Relaxed structures: P63/mmc Ru(0001) on P63/mmc Sr(0001)

7 cells of Ru(0001) on 3 of Sr(0001), with [1-540] along [1-100]; the film is strained by +3.7% and +3.7% in the plane and −1.7% along its normal. The learned potential PET-MAD placed the film on the substrate, for up to three pairs of terminations. DFT then relaxed up to 6 Å on each side of the interface, with the rest of the substrate held and the rest of the film rigid, and the same atoms of each slab alone.

The interface (Ru42Sr12), relaxed in r2SCAN+rVV10:
54
Lattice="0 7.4053 0 -6.4132 -3.7027 0 0 0 38.4" pbc="T T F"
Sr -6.404 -1.231 7.441
Sr -4.266 2.471 7.441
Sr -2.129 6.174 7.441
Sr -4.267 -2.46 10.889
Sr -6.405 1.243 10.889
Sr -2.13 1.243 10.889
Sr -6.405 -1.231 14.391
Sr -2.125 -1.227 14.393
Sr -4.261 2.471 14.393
Sr -4.244 -2.449 17.969
Sr -6.337 1.245 18.046
Sr -2.064 1.236 18.061
Ru -4.835 0.103 20.636
Ru -0.239 1.759 20.647
Ru -2.166 -0.456 20.663
Ru -3.112 2.349 20.681
Ru -5.774 2.881 20.652
Ru -1.317 4.372 20.67
Ru -3.948 4.912 20.772
Ru -6.104 1.215 22.64
Ru -5.23 -1.4 22.705
Ru -0.622 0.168 22.671
Ru -3.357 0.683 22.674
Ru -1.519 2.784 22.681
Ru -4.298 3.294 22.722
Ru -2.408 5.467 22.725
Ru -2.129 -0.357 24.77
Ru -4.884 0.175 24.761
Ru -0.314 1.74 24.771
Ru -3.048 2.259 24.768
Ru -5.826 2.796 24.764
Ru -1.204 4.373 24.761
Ru -3.974 4.923 24.762
Ru -5.194 -1.431 26.867
Ru -0.614 0.155 26.867
Ru -3.362 0.684 26.867
Ru -6.111 1.213 26.867
Ru -1.53 2.8 26.867
Ru -4.278 3.329 26.867
Ru -2.446 5.445 26.867
Ru -2.139 -0.373 28.98
Ru -4.888 0.156 28.98
Ru -0.307 1.743 28.98
Ru -3.055 2.272 28.98
Ru -5.804 2.801 28.98
Ru -1.223 4.388 28.98
Ru -3.972 4.917 28.98
Ru -5.194 -1.431 30.988
Ru -0.613 0.156 30.988
Ru -3.362 0.685 30.988
Ru -6.111 1.214 30.988
Ru -1.53 2.8 30.988
Ru -4.278 3.329 30.988
Ru -2.446 5.445 30.988

The strained slab of P63/mmc Ru(0001) alone (Ru42), relaxed in r2SCAN+rVV10:
42
Lattice="0 7.4053 0 -6.4132 -3.7027 0 0 0 24" pbc="T T F"
Ru -2.122 -0.37 6.864
Ru -4.87 0.159 6.864
Ru -0.289 1.746 6.864
Ru -3.038 2.275 6.864
Ru -5.786 2.804 6.864
Ru -1.206 4.391 6.864
Ru -3.954 4.92 6.864
Ru -5.178 -1.428 8.85
Ru -0.597 0.159 8.85
Ru -3.346 0.688 8.85
Ru -6.094 1.217 8.85
Ru -1.514 2.804 8.85
Ru -4.262 3.333 8.85
Ru -2.43 5.449 8.85
Ru -2.122 -0.372 10.939
Ru -4.87 0.157 10.939
Ru -0.289 1.744 10.939
Ru -3.038 2.273 10.939
Ru -5.786 2.802 10.939
Ru -1.205 4.389 10.939
Ru -3.954 4.918 10.939
Ru -5.18 -1.431 13.037
Ru -0.599 0.155 13.037
Ru -3.347 0.685 13.037
Ru -6.096 1.213 13.037
Ru -1.515 2.8 13.037
Ru -4.263 3.329 13.037
Ru -2.431 5.445 13.037
Ru -2.124 -0.373 15.15
Ru -4.873 0.156 15.15
Ru -0.292 1.743 15.15
Ru -3.041 2.272 15.15
Ru -5.789 2.801 15.15
Ru -1.208 4.388 15.15
Ru -3.957 4.917 15.15
Ru -5.179 -1.431 17.158
Ru -0.599 0.156 17.158
Ru -3.347 0.685 17.158
Ru -6.096 1.214 17.158
Ru -1.515 2.801 17.158
Ru -4.263 3.33 17.158
Ru -2.431 5.445 17.158
